Relaxed structures: I4/mmm In(110) on C2/m In2Ge2O7(010)

6 cells of In(110) on 2 of In2Ge2O7(010), with [1-1-3] along [101]; the film is strained by +0.0% and −2.5% in the plane and +3.0% along its normal. The learned potential PET-MAD placed the film on the substrate, for up to three pairs of terminations. DFT then relaxed up to 6 Å on each side of the interface, with the rest of the substrate held and the rest of the film rigid, and the same atoms of each slab alone.

The interface (Ge20In50O70), relaxed in r2SCAN+rVV10:
140
Lattice="3.5105 6.5385 0 -6.3665 6.5385 0 0 0 46.08" pbc="T T F"
O 0.713 1.854 6.719
O -2.145 4.686 6.715
O -0.715 8.393 6.719
O -3.573 11.225 6.715
In -0.715 3.272 6.93
In -2.143 9.811 6.93
O -3.897 6.54 7.799
O 1.042 6.54 7.799
Ge -3.05 5.064 8.183
Ge 1.888 5.064 8.183
Ge -4.744 8.017 8.184
Ge 0.195 8.017 8.184
O -1.941 2.545 8.479
O 0.513 3.999 8.481
O -3.369 9.083 8.479
O -0.915 10.538 8.481
O 0.666 1.473 9.666
O -2.095 5.066 9.665
O -0.762 8.011 9.666
O -3.523 11.605 9.665
In -0.714 3.271 10.081
In -2.143 9.809 10.081
In -0.001 0.001 11.024
In -1.429 6.539 11.024
O -1.387 1.701 11.308
O -0.042 4.838 11.31
O -2.815 8.24 11.308
O -1.47 11.377 11.31
O -3.183 3.269 12.743
O 1.755 3.269 12.743
Ge -3.974 4.805 12.743
Ge 0.964 4.805 12.743
O -2.644 5.948 12.743
O 2.294 5.948 12.743
O -5.15 7.129 12.743
O -0.212 7.129 12.743
Ge -3.82 8.272 12.743
Ge 1.118 8.272 12.743
O -1.421 1.696 14.207
O -0.007 4.842 14.207
O -2.849 8.235 14.207
O -1.435 11.38 14.207
In 0 0 14.448
In -1.428 6.539 14.448
In -0.714 3.269 15.443
In -2.142 9.808 15.443
O 0.707 1.573 15.684
O -2.135 4.966 15.684
O -0.721 8.111 15.684
O -3.563 11.504 15.684
O -1.93 2.679 17.148
O 0.502 3.86 17.148
Ge -3.106 5.003 17.148
Ge 1.832 5.003 17.148
O -3.897 6.538 17.148
O 1.041 6.539 17.148
Ge -4.688 8.074 17.148
Ge 0.25 8.074 17.148
O -3.358 9.217 17.148
O -0.926 10.398 17.148
O 0.707 1.573 18.611
O -2.135 4.966 18.611
O -0.721 8.111 18.611
O -3.563 11.504 18.611
In -0.714 3.269 18.852
In -2.142 9.808 18.852
In 0 0 19.847
In -1.428 6.539 19.847
O -1.421 1.696 20.088
O -0.007 4.842 20.088
O -2.849 8.235 20.088
O -1.435 11.38 20.088
O -3.183 3.269 21.552
O 1.755 3.269 21.552
Ge -3.974 4.805 21.552
Ge 0.964 4.805 21.552
O -2.644 5.948 21.552
O 2.294 5.948 21.552
O -5.15 7.129 21.552
O -0.212 7.129 21.552
Ge -3.82 8.272 21.552
Ge 1.118 8.272 21.552
O -1.415 1.698 23.011
O -0.012 4.836 23.011
O -2.855 8.227 23.013
O -1.427 11.381 23.017
In -1.431 6.538 23.249
In 3.499 6.527 23.244
In -0.723 3.258 24.249
In -2.162 9.806 24.248
O -2.171 4.95 24.443
O -3.587 11.448 24.415
O 0.728 1.526 24.498
O -0.771 8.128 24.51
O 1.195 6.628 25.689
O 0.425 3.96 25.941
Ge -3.065 4.968 25.948
Ge 1.821 5.019 25.877
Ge 0.247 8.047 25.931
O -2.006 2.748 25.96
Ge -4.682 7.996 25.967
O -3.432 9.245 25.954
O -1 10.508 25.976
O -3.65 6.612 26.129
O 0.63 1.487 27.362
O -2.03 4.984 27.381
O -0.676 8.039 27.432
O -3.622 11.574 27.359
In -2.235 9.878 27.647
In -0.657 3.274 27.669
In -1.893 6.613 28.708
In 3.176 6.602 28.798
In 0.73 8.653 29.449
In -3.482 8.674 30.099
In -1.128 11.026 30.145
In 0.124 3.301 30.518
In 0.095 6.213 31.008
In -5.076 6.962 32.03
In -3.782 11.265 32.016
In -2.471 5.046 32.205
In -1.588 1.816 32.495
In -1.472 8.56 32.452
In -0.222 0.254 34.764
In -3.406 3.524 34.764
In -0.113 3.524 34.764
In -3.297 6.793 34.764
In -0.004 6.793 34.764
In -3.188 10.062 34.764
In -1.814 1.88 37.13
In -4.998 5.15 37.13
In -1.705 5.15 37.13
In 1.587 5.15 37.13
In -4.889 8.419 37.13
In -1.596 8.419 37.13
In -0.222 0.249 39.516
In -3.405 3.519 39.516
In -0.113 3.519 39.516
In -3.296 6.788 39.516
In -0.004 6.788 39.516
In -3.187 10.057 39.516

The strained slab of I4/mmm In(110) alone (In30), relaxed in r2SCAN+rVV10:
30
Lattice="3.5105 6.5385 0 -6.3665 6.5385 0 0 0 23.04" pbc="T T F"
In -0.241 3.394 6.72
In -3.424 6.663 6.72
In -0.132 6.663 6.72
In 3.161 6.663 6.72
In -3.315 9.932 6.72
In -0.022 9.932 6.72
In -1.832 5.028 9.097
In 1.46 5.028 9.097
In -5.016 8.297 9.097
In -1.723 8.297 9.097
In 1.569 8.297 9.097
In -1.614 11.567 9.097
In -0.239 3.396 11.52
In -3.422 6.665 11.52
In -0.13 6.665 11.52
In 3.162 6.665 11.52
In -3.313 9.935 11.52
In -0.021 9.935 11.52
In -1.831 5.022 13.886
In 1.461 5.022 13.886
In -5.014 8.292 13.886
In -1.722 8.292 13.886
In 1.57 8.292 13.886
In -1.613 11.561 13.886
In -0.239 3.391 16.272
In -3.422 6.661 16.272
In -0.13 6.661 16.272
In 3.163 6.661 16.272
In -3.313 9.93 16.272
In -0.021 9.93 16.272
